Relaxed crystal structures

W2MoS6 (P3m1), relaxed in r2SCAN+rVV10:
{"group": "P3m1", "cell": {"a": 3.173, "c": 18.67}, "sites": [["Mo", "1a", 0, 0, 0], ["S", "1b", "1/3", "2/3", 0.0833], ["S", "1b", "1/3", "2/3", 0.9167], ["W", "1c", "2/3", "1/3", 0.3332], ["S", "1a", 0, 0, 0.2496], ["S", "1a", 0, 0, 0.4168], ["W", "1b", "1/3", "2/3", 0.6672], ["S", "1c", "2/3", "1/3", 0.5836], ["S", "1c", "2/3", "1/3", 0.7508]]}

MoS2 (P-6m2), relaxed in r2SCAN+rVV10:
{"group": "P-6m2", "cell": {"a": 3.171, "c": 6.811}, "sites": [["Mo", "1a", 0, 0, 0], ["S", "2h", "1/3", "2/3", 0.2285]]}

ScMo2S4Cl3 (P312), relaxed in r2SCAN+rVV10:
{"group": "P312", "cell": {"a": 6.345, "c": 12.594}, "sites": [["Mo", "1a", 0, 0, 0], ["Mo", "3j", 0.4999, 0.5001, 0], ["S", "2h", "1/3", "2/3", 0.1238], ["S", "6l", 0.834, 0.1673, 0.1234], ["Sc", "1d", "1/3", "2/3", 0.5], ["Sc", "1f", "2/3", "1/3", 0.5], ["Cl", "6l", 0.3573, -0.0004, 0.6125]]}

Ni3Mo5Si6N12F12 (Pm), relaxed in r2SCAN+rVV10:
{"group": "Pm", "cell": {"a": 5.034, "b": 8.76, "c": 18.993, "beta": 90.19}, "sites": [["Ni", "1a", 0, 0, 0], ["Ni", "1b", 0.4974, 0.5, 0.0001], ["Ni", "2c", 0.4992, 0.167, 0.0003], ["Ni", "2c", 0.9981, 0.3335, 0.0004], ["Mo", "1a", 0.6609, 0, 0.6238], ["Mo", "1b", 0.161, 0.5, 0.6238], ["Mo", "2c", 0.1609, 0.1666, 0.6238], ["Mo", "2c", 0.2108, 0.1778, 0.2385], ["Mo", "2c", 0.6231, 0.3225, 0.2396], ["Mo", "2c", 0.661, 0.3333, 0.6238], ["Si", "1a", 0.3251, 0, 0.4671], ["Si", "1a", 0.3287, 0, 0.7803], ["Si", "1b", 0.8248, 0.5, 0.4674], ["Si", "1b", 0.8287, 0.5, 0.7803], ["Si", "2c", 0.3247, 0.3335, 0.4672], ["Si", "2c", 0.3287, 0.3333, 0.7803], ["Si", "2c", 0.8249, 0.1666, 0.4672], ["Si", "2c", 0.8287, 0.1667, 0.7803], ["N", "1a", 0.3268, 0, 0.5585], ["N", "1a", 0.3282, 0, 0.6889], ["N", "1a", 0.9912, 0, 0.4414], ["N", "1a", 0.9952, 0, 0.8059], ["N", "1b", 0.491, 0.5, 0.4422], ["N", "1b", 0.4952, 0.5, 0.8059], ["N", "1b", 0.8269, 0.5, 0.5587], ["N", "1b", 0.8282, 0.5, 0.689], ["N", "2c", 0.3266, 0.3332, 0.5586], ["N", "2c", 0.3282, 0.3333, 0.6889], ["N", "2c", 0.4908, 0.1668, 0.4414], ["N", "2c", 0.4952, 0.1667, 0.8058], ["N", "2c", 0.8265, 0.1665, 0.5586], ["N", "2c", 0.8282, 0.1666, 0.6889], ["N", "2c", 0.9904, 0.3333, 0.4418], ["N", "2c", 0.9952, 0.3333, 0.8059], ["F", "1a", 0.0617, 0, 0.1802], ["F", "1a", 0.333, 0, 0.9453], ["F", "1a", 0.3617, 0, 0.2965], ["F", "1a", 0.6678, 0, 0.0542], ["F", "1b", 0.1646, 0.5, 0.0554], ["F", "1b", 0.4736, 0.5, 0.181], ["F", "1b", 0.7739, 0.5, 0.2978], ["F", "1b", 0.831, 0.5, 0.9453], ["F", "2c", 0.1655, 0.1673, 0.0555], ["F", "2c", 0.3111, 0.346, 0.3064], ["F", "2c", 0.3313, 0.3331, 0.9453], ["F", "2c", 0.522, 0.1549, 0.1714], ["F", "2c", 0.6645, 0.3342, 0.0556], ["F", "2c", 0.8325, 0.1671, 0.9452], ["F", "2c", 0.8598, 0.1737, 0.2946], ["F", "2c", 0.9735, 0.3258, 0.1832]]}

MoF3 (C2/m), relaxed in r2SCAN+rVV10:
{"group": "C2/m", "cell": {"a": 5.605, "b": 8.228, "c": 4.84, "beta": 112.29}, "sites": [["Mo", "4g", 0, 0.1482, 0], ["F", "4i", 0.2803, 0, 0.2708], ["F", "8j", 0.2636, 0.3236, 0.2342]]}

MoO3 (Pnma), relaxed in rev-vdW-DF2:
{"group": "Pbnm", "cell": {"a": 3.908, "b": 14.257, "c": 3.698}, "sites": [["Mo", "4c", 0.0724, 0.1024, 0.25], ["O", "4c", 0.4989, 0.4352, 0.25], ["O", "4c", 0.5195, 0.0866, 0.25], ["O", "4c", 0.032, 0.2199, 0.25]]}
